Relaxed structures from a DFT study of these cases:
- an O vacancy with added H near the interface of amorphous HfO2 on amorphous In2O3
- an O vacancy near the interface of amorphous HfO2 on amorphous In2O3

They can include metastable forms and reference structures, such as a clean host or a free molecule. Learned potentials proposed many of the starting structures, and made any amorphous part.

A periodic cell (HHf40In52O157, charge +3), relaxed in r2SCAN:
250
Lattice="11 0 0 0 11 0 0 0 26.2338" pbc="T T T"
Hf 7.727 8.111 0.215
Hf 5.648 5.424 0.314
O 9.535 7.157 0.276
O 5.811 9.444 0.28
O 10.968 4.553 0.388
In 1.821 5.639 0.489
O 3.93 6.371 0.478
O 1.03 0.833 0.569
In 9.814 0.222 0.66
O 7.704 0.884 0.752
O 2.692 3.654 0.988
O 2.743 9.674 1.105
In 4.229 8.246 1.293
In 5.695 0.327 1.4
In 0.722 2.895 1.409
O 3.752 1.261 1.593
O 6.535 7.106 1.576
O 8.658 9.366 1.639
In 10.757 8.305 1.849
O 9.87 1.984 1.931
In 7.886 2.853 2.03
O 1.547 7.195 1.998
O 5.583 4.572 2.103
In 2.089 0.151 2.449
O 6.072 1.996 2.658
In 4.177 3.059 2.682
O 0.941 4.712 2.895
O 0.196 10.148 3.039
O 8.171 4.686 3.155
O 1.31 1.938 3.31
O 4.3 7.462 3.322
In 7.502 9.271 3.315
O 5.605 10.194 3.273
In 6.295 6.054 3.427
In 10.11 5.366 3.572
In 2.357 6.41 3.714
O 10.05 7.473 3.704
In 10.248 1.472 3.981
O 8.216 1.993 4.096
O 3.474 4.529 4.132
O 7.129 7.643 4.443
O 2.655 10.568 4.52
In 6.307 0.971 4.601
In 1.573 3.585 4.631
O 4.293 2.03 4.657
In 4.225 9.063 4.763
O 10.394 3.462 4.905
In 0.76 9.555 4.994
O 7.896 10.45 4.97
O 2.236 8.027 5.178
In 8.101 3.755 5.259
O 6.286 5.118 5.373
O 1.274 5.584 5.522
In 8.906 7.582 5.567
O 10.726 0.468 5.731
O 9.163 5.557 5.653
In 4.731 3.747 5.815
In 3.183 0.887 6.148
O 6.644 2.509 6.198
O 5.082 10.756 6.158
O 1.823 2.577 6.452
O 10.353 8.868 6.474
O 4.582 7.983 6.588
In 9.01 10.563 6.685
In 10.735 4.801 6.821
In 2.577 6.723 6.886
In 5.95 6.423 7.092
O 7.543 7.967 7.149
O 4.112 5.247 7.225
O 4.194 2.381 7.492
In 0.334 1.616 7.589
O 9.783 3.116 7.708
O 1.905 10.928 7.689
In 5.689 9.477 7.788
In 6.048 1.525 7.926
O 1.436 4.973 8.125
O 7.426 10.887 8.077
O 9.795 5.994 8.413
O 10.162 0.091 8.452
In 2.913 3.644 8.525
O 1.604 7.653 8.459
O 7.166 5.296 8.592
In 0.491 9.377 8.579
In 8.232 7.268 9.001
O 4.737 0.058 9.088
O 5.837 7.866 9.093
O 1.516 2.162 9.44
In 8.907 3.973 9.43
In 0.546 6.163 9.551
O 9.686 8.757 9.645
In 2.715 0.377 9.69
O 6.481 2.515 9.698
In 8.686 10.964 9.981
O 3.954 4.416 10.133
In 5.973 4.585 10.137
O 1.566 9.814 10.442
O 9.32 2.008 10.627
O 10.544 4.615 10.591
In 5.58 1.002 10.926
O 6.8 10.251 10.86
O 7.906 7.375 11.131
In 5.965 8.278 11.085
In 0.358 2.76 11.17
O 7.726 4.418 11.367
O 0.63 7.038 11.437
O 3.591 1.178 11.523
O 5.567 6.192 11.573
In 9.733 8.243 11.739
O 1.861 4.255 11.939
In 3.606 5.441 11.96
O 9.145 10.315 11.968
In 1.949 8.55 12.092
In 8.307 2.724 12.472
H 3.321 10.787 12.521
O 6.717 1.378 12.59
O 0.909 1.491 12.848
In 0.109 5.417 12.802
In 7.45 5.998 12.783
O 10.219 3.591 13.038
In 2.926 2.514 13.101
O 3.333 7.221 13.078
O 5.828 8.92 13.077
O 3.087 9.989 13.068
In 7.312 10.45 13.194
O 4.41 4.014 13.303
O 9.383 6.775 13.325
O 0.172 8.932 13.252
In 10.445 10.898 13.45
O 9.196 1.509 14.046
O 7.3 3.649 14.315
O 1.611 3.79 14.441
O 6.069 6.218 14.472
Hf 4.75 8.085 14.594
O 8.867 9.427 14.581
O 3.672 1.244 14.695
Hf 0.096 2.558 14.682
O 0.647 6.313 14.7
In 2.297 10.625 14.911
Hf 5.456 4.195 14.994
Hf 10.462 7.99 15.082
O 6.921 0.337 15.162
O 0.443 0.476 15.233
O 1.324 8.798 15.526
Hf 2.262 5.404 15.581
Hf 7.998 2.163 15.676
O 6.407 8.478 15.701
O 9.701 3.541 15.752
O 4.002 9.687 15.802
O 3.639 3.929 16.016
O 3.44 7.05 15.996
Hf 5.002 0.614 16.168
O 9.081 6.439 16.158
O 5.957 2.535 16.312
Hf 8.108 9.998 16.469
O 9.159 0.759 16.629
Hf 7.149 6.841 16.559
O 0.933 2.364 16.678
O 5.84 5.254 16.767
O 10.05 9.165 16.843
Hf 2.334 8.438 17.237
Hf 9.383 4.701 17.331
O 1.661 4.992 17.353
Hf 0.118 0.712 17.467
O 6.27 10.652 17.484
O 3.694 1.091 17.612
O 8.087 3.156 17.57
Hf 2.627 3.02 17.683
O 1.588 10.322 17.735
O 7.822 8.315 17.769
O 0.76 7.427 18.006
Hf 6.329 3.917 18.139
O 7.7 5.579 18.327
O 4.462 3.357 18.574
O 10.614 4.442 18.804
O 8.556 10.295 18.805
Hf 10.02 8.568 18.853
O 1.526 1.56 18.991
O 10.087 1.553 19.048
O 3.239 8.976 19.022
Hf 6.619 9.613 19.13
O 5.858 7.77 19.295
Hf 2.971 0.058 19.363
Hf 1.234 5.79 19.36
O 3.168 6.241 19.5
O 2.157 3.836 19.59
O 9.039 7.23 19.922
O 4.978 10.584 19.957
Hf 0.255 2.889 20.139
O 6.142 4.441 20.149
O 10.602 9.915 20.202
Hf 7.155 6.387 20.275
Hf 8.953 0.57 20.426
Hf 4.039 7.659 20.44
Hf 4.124 3.588 20.546
O 0.478 7.425 20.517
O 7.215 1.771 20.572
O 3.72 1.624 20.756
O 7.237 10.207 21.044
O 0.332 4.883 21.158
O 1.996 10.675 21.193
O 8.476 5.09 21.275
O 9.597 2.452 21.356
O 5.469 6.691 21.482
Hf 5.656 0.716 21.553
Hf 0.883 9.055 21.714
Hf 7.476 3.457 21.844
Hf 9.927 6.492 21.834
O 1.125 2.422 21.964
O 3.221 4.678 21.951
O 7.81 7.536 22.023
O 2.786 8.034 21.974
O 5.392 2.794 22.167
O 9.353 0.082 22.361
O 10.03 8.489 22.604
O 4.273 10.896 22.741
Hf 2.493 1.024 22.812
Hf 8.072 9.525 22.886
Hf 1.349 4.402 22.995
O 6.458 4.787 23.145
O 0.722 6.457 23.109
Hf 10.242 1.742 23.301
Hf 6.438 6.811 23.384
O 6.805 0.313 23.501
O 8.232 2.791 23.548
Hf 4.453 4.364 23.607
O 6.166 8.836 23.627
O 0.83 0.562 23.818
O 2.999 2.793 23.791
O 1.175 9.018 23.795
O 9.311 6.236 23.892
O 4.536 6.413 23.924
O 10.792 3.613 23.982
Hf 2.618 7.287 23.967
O 2.5 5.196 24.491
Hf 5.027 10.28 24.549
Hf 10.48 7.853 24.673
O 8.594 8.976 24.782
O 3.143 0.414 24.861
O 3.523 8.88 24.927
O 9.354 1.091 25.03
Hf 7.423 1.744 25.104
In 9.402 4.677 25.286
O 6.921 6.532 25.371
O 4.995 3.838 25.487
Hf 1.765 10.092 25.535
O 5.482 1.095 25.583
O 1.273 7.325 25.566
In 3.534 2.226 25.869
O 7.797 3.614 26.198
O 10.875 9.486 26.219

A periodic cell (HHf40In52O157, charge +3), relaxed in r2SCAN:
250
Lattice="11 0 0 0 11 0 0 0 26.2338" pbc="T T T"
Hf 7.722 8.126 0.202
Hf 5.656 5.427 0.302
O 9.53 7.154 0.261
O 5.822 9.456 0.275
O 10.962 4.561 0.41
In 1.823 5.641 0.484
O 3.933 6.37 0.477
In 9.812 0.229 0.646
O 1.041 0.832 0.572
O 7.708 0.894 0.746
O 2.695 3.656 0.99
O 2.749 9.668 1.117
In 4.247 8.247 1.277
In 5.703 0.333 1.394
In 0.731 2.893 1.41
O 3.759 1.261 1.594
O 6.536 7.124 1.578
O 8.671 9.366 1.633
In 10.76 8.306 1.843
O 9.884 1.98 1.927
In 7.9 2.854 2.016
O 1.537 7.183 2.004
O 5.592 4.578 2.096
In 2.101 0.148 2.453
O 6.084 2.002 2.651
In 4.19 3.061 2.675
O 0.962 4.697 2.909
O 8.187 4.684 3.149
O 0.209 10.142 3.051
O 1.32 1.926 3.316
O 4.308 7.447 3.307
In 7.513 9.258 3.303
O 5.62 10.191 3.27
In 6.292 6.059 3.421
In 10.129 5.354 3.563
In 2.368 6.395 3.708
O 10.055 7.46 3.694
In 10.26 1.449 3.976
O 8.233 1.985 4.078
O 3.489 4.518 4.137
O 7.136 7.64 4.445
O 2.682 10.546 4.515
In 6.332 0.963 4.58
O 4.309 2.017 4.644
In 1.59 3.564 4.64
In 4.246 9.041 4.746
O 10.41 3.44 4.912
In 0.786 9.537 4.997
O 7.927 10.441 4.952
In 8.116 3.755 5.234
O 2.254 8.004 5.178
O 6.302 5.116 5.364
O 1.298 5.558 5.535
In 8.924 7.565 5.549
O 10.748 0.448 5.731
O 9.19 5.542 5.658
In 4.756 3.734 5.803
In 3.212 0.865 6.129
O 6.668 2.509 6.17
O 5.122 10.754 6.167
O 1.845 2.542 6.464
O 10.38 8.838 6.472
O 4.615 7.96 6.552
In 9.039 10.534 6.672
In 10.758 4.767 6.826
In 2.609 6.692 6.88
In 5.971 6.399 7.103
O 4.14 5.216 7.237
O 7.583 7.95 7.152
O 4.228 2.342 7.468
In 0.36 1.568 7.591
O 9.833 3.074 7.729
O 1.921 10.856 7.655
In 5.748 9.438 7.757
In 6.084 1.487 7.873
O 7.454 10.859 8.046
O 1.469 4.921 8.135
O 9.854 5.949 8.426
O 10.198 0.038 8.453
In 2.932 3.58 8.506
O 1.643 7.604 8.465
O 7.211 5.249 8.569
In 0.511 9.31 8.572
In 8.293 7.213 8.976
O 5.811 7.797 9.03
O 4.742 0.03 9.086
In 8.96 3.921 9.449
O 1.58 2.065 9.466
In 2.727 0.261 9.636
In 0.602 6.111 9.574
O 6.524 2.441 9.664
O 9.735 8.712 9.651
In 8.737 10.9 9.987
O 4.003 4.23 10.143
In 6.011 4.512 10.094
O 1.619 9.736 10.476
O 9.363 1.94 10.641
O 10.604 4.554 10.595
O 6.853 10.149 10.742
In 5.671 0.895 10.854
In 5.996 8.198 11.015
O 7.95 7.312 11.081
In 0.387 2.688 11.189
O 7.756 4.341 11.341
O 5.582 6.122 11.499
O 0.686 6.983 11.464
O 3.638 0.973 11.635
In 9.775 8.199 11.742
O 1.905 4.141 11.935
In 3.654 5.339 11.924
O 9.136 10.255 11.993
H 3.563 0.186 12.236
In 1.987 8.499 12.172
O 6.746 1.255 12.537
In 8.309 2.647 12.477
In 7.497 5.958 12.724
In 0.152 5.368 12.838
O 0.948 1.434 12.895
O 10.221 3.549 13.025
O 5.852 8.817 12.981
O 3.278 6.999 13.147
In 2.883 2.551 13.218
O 4.474 3.913 13.248
In 7.293 10.345 13.227
O 9.421 6.736 13.295
O 0.184 8.918 13.271
O 3.271 9.667 13.311
In 10.404 10.854 13.507
O 9.206 1.484 14.077
O 7.289 3.482 14.287
O 1.544 3.844 14.44
O 6.258 6.054 14.421
Hf 4.5 8.276 14.482
O 8.845 9.392 14.602
O 3.657 1.221 14.681
Hf 0.056 2.559 14.707
O 0.632 6.31 14.739
In 2.247 10.627 14.842
Hf 5.492 4.16 14.95
Hf 10.432 7.953 15.124
O 6.902 0.321 15.159
O 0.423 0.48 15.279
O 6.219 8.469 15.542
Hf 2.297 5.457 15.568
O 1.257 8.825 15.587
Hf 7.978 2.131 15.717
O 9.664 3.546 15.762
O 3.62 3.925 15.942
O 3.432 7.122 15.976
O 3.877 9.754 15.959
O 9.026 6.455 16.123
Hf 4.965 0.627 16.207
O 5.935 2.536 16.335
Hf 7.035 6.859 16.395
Hf 8.079 9.988 16.487
O 9.156 0.731 16.664
O 0.922 2.406 16.675
O 5.774 5.268 16.727
O 9.965 9.057 16.888
Hf 2.362 8.511 17.242
Hf 9.329 4.752 17.321
O 1.728 5.036 17.357
Hf 0.114 0.764 17.494
O 6.278 10.736 17.498
O 3.646 1.123 17.623
O 8.058 3.181 17.58
Hf 2.61 3.064 17.677
O 7.556 8.344 17.655
O 1.486 10.314 17.857
O 0.805 7.44 18.025
Hf 6.297 3.956 18.116
O 7.641 5.618 18.288
O 4.432 3.4 18.566
O 10.608 4.49 18.766
O 8.568 10.231 18.824
Hf 10.137 8.597 18.914
O 1.502 1.609 18.998
O 10.056 1.585 19.055
O 3.236 8.999 19.07
Hf 6.598 9.64 19.124
Hf 1.24 5.819 19.346
Hf 2.947 0.093 19.389
O 5.827 7.83 19.398
O 3.182 6.231 19.546
O 2.133 3.867 19.595
O 9.038 7.271 19.864
O 4.969 10.667 19.93
Hf 0.226 2.935 20.136
O 6.134 4.463 20.133
Hf 7.147 6.415 20.235
O 10.603 9.978 20.277
Hf 8.941 0.574 20.43
Hf 4.104 3.64 20.539
O 0.471 7.487 20.515
Hf 4.03 7.661 20.482
O 7.211 1.796 20.577
O 3.691 1.673 20.768
O 7.215 10.24 21.046
O 0.309 4.929 21.149
O 2.001 10.705 21.216
O 8.461 5.131 21.263
O 9.582 2.485 21.356
Hf 5.64 0.76 21.534
O 5.465 6.65 21.5
Hf 7.471 3.486 21.834
Hf 9.909 6.534 21.827
Hf 0.888 9.094 21.755
O 1.104 2.464 21.967
O 3.2 4.704 21.966
O 7.808 7.571 21.995
O 2.781 8.058 22.013
O 5.381 2.835 22.154
O 9.321 0.122 22.374
O 10.024 8.523 22.615
O 4.272 10.927 22.738
Hf 2.486 1.062 22.815
Hf 8.055 9.552 22.886
Hf 1.329 4.44 22.993
O 0.703 6.49 23.116
O 6.468 4.788 23.176
Hf 10.235 1.778 23.295
Hf 6.453 6.813 23.365
O 6.799 0.323 23.519
O 8.219 2.796 23.535
Hf 4.451 4.383 23.605
O 6.161 8.841 23.625
O 0.819 0.586 23.802
O 2.997 2.815 23.801
O 1.175 9.038 23.823
O 9.286 6.263 23.877
O 4.545 6.425 23.94
O 10.774 3.652 23.988
Hf 2.626 7.302 23.99
O 2.488 5.215 24.496
Hf 5.03 10.301 24.536
Hf 10.477 7.871 24.672
O 8.592 9.002 24.785
O 3.138 0.425 24.859
O 3.53 8.892 24.945
O 9.358 1.127 25.034
Hf 7.422 1.761 25.095
In 9.398 4.723 25.303
O 6.922 6.547 25.37
O 4.99 3.846 25.486
O 5.48 1.109 25.586
O 1.267 7.335 25.576
Hf 1.773 10.104 25.553
In 3.538 2.234 25.868
O 7.793 3.64 26.196
O 10.875 9.494 26.224

A periodic cell (HHf40In52O157, charge +3), relaxed in HSE06:
250
Lattice="11 0 0 0 11 0 0 0 26.2338" pbc="T T T"
O 10.962 4.456 0.348
Hf 5.702 5.371 0.339
O 9.531 7.158 0.302
Hf 7.724 8.084 0.25
O 5.751 9.41 0.323
In 1.812 5.536 0.423
O 3.953 6.286 0.428
O 0.964 0.817 0.593
In 9.762 0.19 0.682
O 7.665 0.865 0.751
O 2.649 3.583 1.003
In 4.08 8.198 1.13
O 2.657 9.667 1.105
In 5.666 0.291 1.433
In 0.651 2.843 1.468
O 6.609 6.986 1.538
O 3.72 1.222 1.62
O 8.629 9.377 1.663
In 10.794 8.24 1.841
O 1.571 7.082 1.935
O 9.807 1.895 2.025
In 7.861 2.847 2.049
O 5.545 4.572 2.153
In 2.041 0.139 2.461
O 6.041 1.982 2.637
In 4.155 3.051 2.679
O 0.856 4.596 2.883
O 0.288 9.995 3.055
O 8.155 4.708 3.151
O 4.305 7.467 3.187
O 1.2 1.847 3.371
In 6.255 6.152 3.41
In 7.568 9.381 3.398
O 5.643 10.245 3.377
In 10.104 5.324 3.632
In 2.348 6.351 3.658
O 10.106 7.404 3.685
In 10.111 1.458 4.124
O 8.121 2.099 4.13
O 3.359 4.529 4.119
O 7.249 7.68 4.414
In 6.293 1.065 4.64
In 1.5 3.52 4.63
In 4.227 9.02 4.618
O 2.718 10.543 4.591
O 4.24 2.113 4.652
O 10.32 3.426 4.972
In 0.838 9.534 5.011
O 8.024 10.591 4.979
O 2.315 7.919 5.137
In 7.927 3.906 5.195
O 6.135 5.288 5.339
O 1.048 5.528 5.448
In 9.005 7.575 5.545
O 9.104 5.552 5.707
O 10.691 0.39 5.802
In 4.638 3.855 5.803
In 3.208 0.953 6.179
O 6.545 2.729 6.184
O 5.223 0.153 6.334
O 4.907 8.323 6.427
O 1.745 2.526 6.452
O 10.552 8.763 6.452
In 10.608 4.604 6.843
In 2.244 6.596 6.816
In 9.016 10.353 6.795
O 3.933 5.405 7.114
In 5.712 6.564 7.088
O 7.919 8.409 7.203
O 4.133 2.569 7.511
In 0.332 1.477 7.634
O 1.95 10.94 7.743
In 5.833 9.691 7.766
In 6.005 1.678 7.879
O 9.819 2.938 7.862
O 7.491 0.122 8.126
O 1.284 4.97 8.121
O 6.927 5.542 8.433
O 9.611 5.708 8.467
O 1.696 7.606 8.477
In 2.808 3.711 8.58
In 0.642 9.34 8.632
O 10.178 10.891 8.587
In 8.235 7.243 8.915
O 5.883 8.041 8.992
O 4.767 0.205 9.116
O 1.533 2.147 9.481
In 0.393 6.28 9.534
In 9.024 3.909 9.551
O 10.117 8.164 9.625
In 2.772 0.409 9.749
O 6.525 2.623 9.668
In 8.622 0.219 10.007
O 3.969 4.529 10.067
In 5.998 4.678 10.054
O 1.716 9.785 10.467
O 9.369 2.074 10.723
O 10.652 4.64 10.667
O 6.811 10.34 10.849
In 5.607 1.112 10.915
O 7.926 7.487 11.041
In 5.995 8.362 10.998
In 0.447 2.775 11.223
O 7.753 4.489 11.327
O 5.588 6.268 11.493
O 0.839 6.94 11.499
O 3.647 1.184 11.584
In 9.807 8.233 11.698
O 9.215 10.297 11.849
In 3.641 5.444 11.936
O 1.972 4.147 11.976
In 2.008 8.526 12.12
O 6.818 1.41 12.531
In 8.329 2.829 12.545
H 3.423 10.719 12.6
In 7.444 6.127 12.695
In 0.172 5.412 12.803
O 0.92 1.478 12.87
O 5.873 8.924 13.02
In 2.971 2.529 13.135
O 10.251 3.618 13.074
O 3.396 7.187 13.1
O 3.161 9.93 13.135
In 7.342 10.469 13.144
O 0.202 8.95 13.221
O 4.471 4.026 13.273
O 9.402 6.8 13.254
In 10.437 10.902 13.42
O 9.218 1.512 14.045
O 7.321 3.614 14.342
O 6.127 6.214 14.429
O 1.617 3.806 14.463
Hf 4.749 8.13 14.549
O 8.885 9.464 14.521
O 3.666 1.242 14.707
Hf 0.115 2.55 14.687
O 0.655 6.321 14.7
In 2.293 10.633 14.923
Hf 5.489 4.206 14.972
Hf 10.474 7.993 15.047
O 6.921 0.333 15.133
O 0.44 0.462 15.23
O 1.322 8.806 15.523
Hf 2.285 5.419 15.579
O 6.429 8.48 15.642
Hf 8.009 2.134 15.693
O 9.708 3.499 15.779
O 4.006 9.701 15.804
O 3.663 3.949 15.994
O 3.454 7.079 15.985
O 9.073 6.41 16.132
Hf 5.009 0.615 16.173
O 5.962 2.533 16.311
Hf 8.099 9.972 16.434
Hf 7.15 6.835 16.516
O 9.161 0.722 16.635
O 0.955 2.356 16.667
O 5.849 5.261 16.737
O 10.008 9.087 16.814
Hf 2.334 8.443 17.234
Hf 9.37 4.691 17.325
O 1.695 4.995 17.352
Hf 0.124 0.725 17.465
O 6.292 10.658 17.468
O 3.691 1.083 17.61
O 8.074 3.15 17.577
Hf 2.635 3.028 17.674
O 7.77 8.311 17.743
O 1.559 10.314 17.749
O 0.772 7.425 18.01
Hf 6.319 3.923 18.119
O 7.686 5.578 18.312
O 4.462 3.351 18.573
O 10.623 4.436 18.78
O 8.567 10.26 18.813
Hf 10.016 8.554 18.856
O 1.531 1.567 18.98
O 3.245 8.983 19.011
O 10.092 1.533 19.056
Hf 6.621 9.611 19.12
O 5.854 7.783 19.324
Hf 2.967 0.06 19.366
Hf 1.234 5.783 19.351
O 3.157 6.255 19.505
O 2.159 3.832 19.583
O 9.013 7.236 19.922
O 4.982 10.586 19.953
Hf 0.252 2.881 20.136
O 6.143 4.422 20.138
O 10.592 9.896 20.217
Hf 7.144 6.377 20.275
Hf 8.957 0.543 20.438
Hf 4.031 7.667 20.441
Hf 4.126 3.572 20.546
O 0.446 7.414 20.508
O 7.22 1.751 20.607
O 3.718 1.608 20.761
O 7.234 10.193 21.046
O 0.318 4.86 21.141
O 1.985 10.662 21.195
O 8.463 5.078 21.277
O 9.606 2.414 21.366
O 5.453 6.671 21.464
Hf 5.655 0.699 21.557
Hf 0.866 9.037 21.718
Hf 9.915 6.478 21.839
Hf 7.456 3.451 21.858
O 1.132 2.409 21.953
O 3.213 4.642 21.95
O 7.795 7.505 22.048
O 2.768 8.043 21.969
O 5.386 2.781 22.162
O 9.338 0.053 22.377
O 10.016 8.46 22.615
Hf 2.487 1.015 22.807
O 4.265 10.893 22.754
Hf 8.053 9.499 22.898
Hf 1.339 4.377 22.968
O 6.428 4.781 23.145
O 0.744 6.44 23.059
Hf 10.22 1.714 23.314
Hf 6.378 6.81 23.378
O 6.788 0.296 23.526
O 8.214 2.779 23.564
Hf 4.429 4.344 23.62
O 6.133 8.836 23.615
O 0.822 0.549 23.82
O 2.995 2.767 23.798
O 1.151 8.997 23.812
O 10.78 3.586 23.949
O 9.358 6.193 23.915
O 4.479 6.402 23.876
Hf 2.576 7.266 23.958
O 2.479 5.161 24.478
Hf 4.999 10.266 24.561
Hf 10.456 7.833 24.69
O 8.566 8.938 24.787
O 3.125 0.402 24.869
O 3.484 8.855 24.972
O 9.332 1.087 25.054
Hf 7.393 1.721 25.119
In 9.4 4.611 25.265
O 6.886 6.542 25.346
O 4.992 3.8 25.489
Hf 1.707 10.12 25.529
O 5.457 1.057 25.608
O 1.234 7.246 25.551
In 3.528 2.201 25.884
O 7.773 3.616 26.222
O 10.848 9.463 26.229

A periodic cell (HHf40In52O157, charge +3), relaxed in HSE06:
250
Lattice="11 0 0 0 11 0 0 0 26.2338" pbc="T T T"
O 10.865 9.483 0.006
Hf 7.727 8.098 0.233
Hf 5.683 5.409 0.317
O 9.534 7.163 0.293
O 5.777 9.432 0.321
O 10.971 4.505 0.387
O 3.943 6.33 0.449
In 1.822 5.585 0.456
O 1.008 0.83 0.589
In 9.789 0.21 0.663
O 7.692 0.88 0.756
O 2.679 3.619 0.996
O 2.698 9.68 1.115
In 4.139 8.225 1.189
In 5.686 0.316 1.42
In 0.708 2.867 1.435
O 6.582 7.028 1.544
O 3.749 1.252 1.618
O 8.651 9.374 1.654
In 10.792 8.272 1.847
O 9.863 1.937 1.972
In 7.894 2.841 2.03
O 1.567 7.128 1.969
O 5.577 4.571 2.119
In 2.08 0.146 2.464
O 6.08 1.988 2.651
In 4.191 3.062 2.683
O 0.929 4.65 2.902
O 8.193 4.682 3.144
O 0.277 10.05 3.061
O 4.303 7.463 3.229
O 1.281 1.897 3.34
In 7.531 9.345 3.342
O 5.625 10.232 3.343
In 6.29 6.096 3.402
In 10.13 5.33 3.582
In 2.364 6.374 3.683
O 10.108 7.411 3.686
In 10.218 1.494 4.04
O 8.204 2.042 4.109
O 3.445 4.538 4.129
O 7.214 7.661 4.379
In 6.324 1.032 4.616
In 1.577 3.552 4.635
O 2.72 10.546 4.56
O 4.296 2.096 4.654
In 4.236 9.021 4.663
O 10.399 3.449 4.942
In 0.821 9.538 5.013
O 7.945 10.513 4.972
In 8.048 3.832 5.211
O 2.281 7.964 5.163
O 6.262 5.21 5.341
O 1.228 5.542 5.513
In 8.959 7.558 5.519
O 10.735 0.437 5.739
O 9.178 5.541 5.68
In 4.731 3.824 5.812
In 3.237 0.918 6.143
O 6.636 2.631 6.177
O 5.211 0.021 6.298
O 1.817 2.524 6.447
O 10.404 8.835 6.439
O 4.758 8.166 6.474
In 9.046 10.499 6.695
In 10.729 4.717 6.829
In 2.497 6.648 6.854
In 5.953 6.517 7.085
O 7.658 7.991 7.139
O 4.123 5.363 7.173
O 4.208 2.471 7.476
In 0.371 1.54 7.599
O 1.936 10.883 7.675
In 6.056 1.543 7.838
O 9.877 3.047 7.795
In 5.786 9.541 7.763
O 1.457 4.932 8.121
O 7.49 10.931 8.059
O 1.609 7.601 8.437
O 10.214 0.011 8.475
O 7.167 5.328 8.533
O 9.832 5.872 8.463
In 2.898 3.598 8.559
In 0.541 9.326 8.601
In 8.314 7.211 8.948
O 5.807 7.878 8.997
O 4.736 0.084 9.1
O 1.594 2.072 9.491
In 9.011 3.929 9.483
O 6.48 2.47 9.648
In 0.588 6.125 9.567
O 9.794 8.651 9.645
In 2.743 0.281 9.651
In 8.738 10.937 9.993
O 4.006 4.359 10.098
In 6.025 4.545 10.053
O 1.665 9.736 10.464
O 10.659 4.554 10.62
O 9.385 1.948 10.662
O 6.868 10.165 10.7
In 5.69 0.908 10.84
In 6.022 8.212 10.986
O 7.963 7.328 11.051
In 0.41 2.689 11.216
O 7.779 4.335 11.309
O 5.619 6.133 11.487
O 0.708 6.982 11.455
O 3.664 0.993 11.646
In 9.786 8.201 11.727
In 3.685 5.351 11.922
O 1.946 4.127 11.953
O 9.139 10.247 11.986
H 3.579 0.211 12.242
In 1.98 8.514 12.161
O 6.79 1.237 12.504
In 8.323 2.65 12.483
In 7.524 5.964 12.673
In 0.17 5.37 12.824
O 0.949 1.439 12.905
O 5.823 8.864 12.935
O 10.226 3.562 13.035
O 3.309 7.043 13.075
In 2.892 2.565 13.239
O 4.477 3.928 13.25
In 7.293 10.34 13.223
O 9.435 6.736 13.26
O 0.181 8.926 13.257
O 3.231 9.696 13.31
In 10.396 10.848 13.512
O 9.221 1.48 14.079
O 7.283 3.413 14.279
O 1.547 3.84 14.45
O 6.361 5.981 14.401
Hf 4.461 8.309 14.443
O 8.845 9.384 14.603
O 3.656 1.229 14.69
Hf 0.055 2.557 14.706
O 0.647 6.311 14.715
In 2.241 10.646 14.85
Hf 5.515 4.143 14.938
Hf 10.431 7.942 15.113
O 6.909 0.304 15.159
O 0.423 0.479 15.277
O 6.176 8.416 15.483
Hf 2.294 5.443 15.578
O 1.24 8.837 15.588
Hf 7.984 2.115 15.724
O 9.657 3.527 15.775
O 3.629 3.931 15.943
O 3.403 7.133 15.933
O 3.862 9.763 15.952
O 9.035 6.438 16.122
Hf 4.966 0.623 16.213
O 5.938 2.527 16.337
Hf 7.032 6.846 16.355
Hf 8.092 9.982 16.491
O 9.167 0.717 16.673
O 0.93 2.402 16.671
O 5.778 5.262 16.703
O 9.947 9.012 16.895
Hf 2.351 8.517 17.232
Hf 9.32 4.743 17.325
O 1.732 5.026 17.365
Hf 0.121 0.769 17.497
O 6.288 10.741 17.496
O 3.644 1.112 17.627
O 8.046 3.177 17.579
O 7.499 8.347 17.616
Hf 2.614 3.058 17.678
O 1.469 10.305 17.873
O 0.815 7.433 18.033
Hf 6.289 3.957 18.106
O 7.63 5.61 18.282
O 4.432 3.389 18.572
O 10.608 4.479 18.763
O 8.569 10.2 18.829
Hf 10.146 8.58 18.928
O 1.508 1.607 18.993
O 10.064 1.562 19.067
O 3.245 8.998 19.052
Hf 6.596 9.631 19.117
Hf 1.241 5.805 19.347
Hf 2.947 0.085 19.396
O 5.832 7.828 19.417
O 2.136 3.857 19.595
O 3.171 6.239 19.552
O 9.018 7.271 19.866
O 4.971 10.652 19.94
Hf 0.227 2.923 20.14
O 6.136 4.444 20.129
Hf 7.144 6.402 20.242
O 10.595 9.96 20.296
Hf 8.947 0.548 20.444
Hf 4.109 3.619 20.544
O 0.447 7.474 20.515
Hf 4.026 7.665 20.48
O 7.218 1.776 20.61
O 3.694 1.653 20.777
O 7.218 10.223 21.049
O 0.303 4.906 21.145
O 1.996 10.688 21.222
O 8.456 5.116 21.27
O 9.594 2.446 21.366
Hf 5.646 0.738 21.544
O 5.454 6.638 21.488
Hf 7.458 3.477 21.849
Hf 9.904 6.518 21.84
Hf 0.878 9.076 21.767
O 1.112 2.449 21.965
O 3.199 4.673 21.966
O 7.803 7.54 22.023
O 2.772 8.062 22.009
O 5.38 2.82 22.153
O 9.314 0.094 22.39
O 10.017 8.494 22.631
Hf 2.492 1.056 22.814
O 4.272 10.924 22.755
Hf 8.045 9.529 22.901
Hf 1.329 4.419 22.979
O 0.73 6.478 23.078
O 6.447 4.784 23.172
Hf 10.227 1.75 23.304
Hf 6.406 6.813 23.364
O 6.79 0.305 23.538
O 8.213 2.78 23.548
Hf 4.436 4.368 23.616
O 6.14 8.841 23.621
O 0.826 0.57 23.808
O 3 2.797 23.81
O 1.156 9.02 23.839
O 9.342 6.221 23.906
O 4.506 6.417 23.914
O 10.777 3.62 23.972
Hf 2.596 7.287 23.987
O 2.479 5.191 24.486
Hf 5.014 10.289 24.553
Hf 10.464 7.854 24.692
O 8.576 8.966 24.792
O 3.137 0.426 24.871
O 3.5 8.883 24.971
O 9.351 1.111 25.051
Hf 7.415 1.739 25.11
In 9.413 4.66 25.289
O 6.904 6.55 25.348
O 4.997 3.825 25.488
Hf 1.738 10.134 25.545
O 5.475 1.082 25.61
O 1.242 7.275 25.568
In 3.55 2.224 25.881
O 7.804 3.621 26.212
